Relaxed crystal structures

ErMnSi (Pnma), relaxed in r2SCAN:
{"group": "Pnma", "cell": {"a": 6.892, "b": 4.083, "c": 7.892}, "sites": [["Er", "4c", 0.0188, 0.25, 0.184], ["Mn", "4c", 0.1454, 0.25, 0.563], ["Si", "4c", 0.2776, 0.25, 0.8848]]}
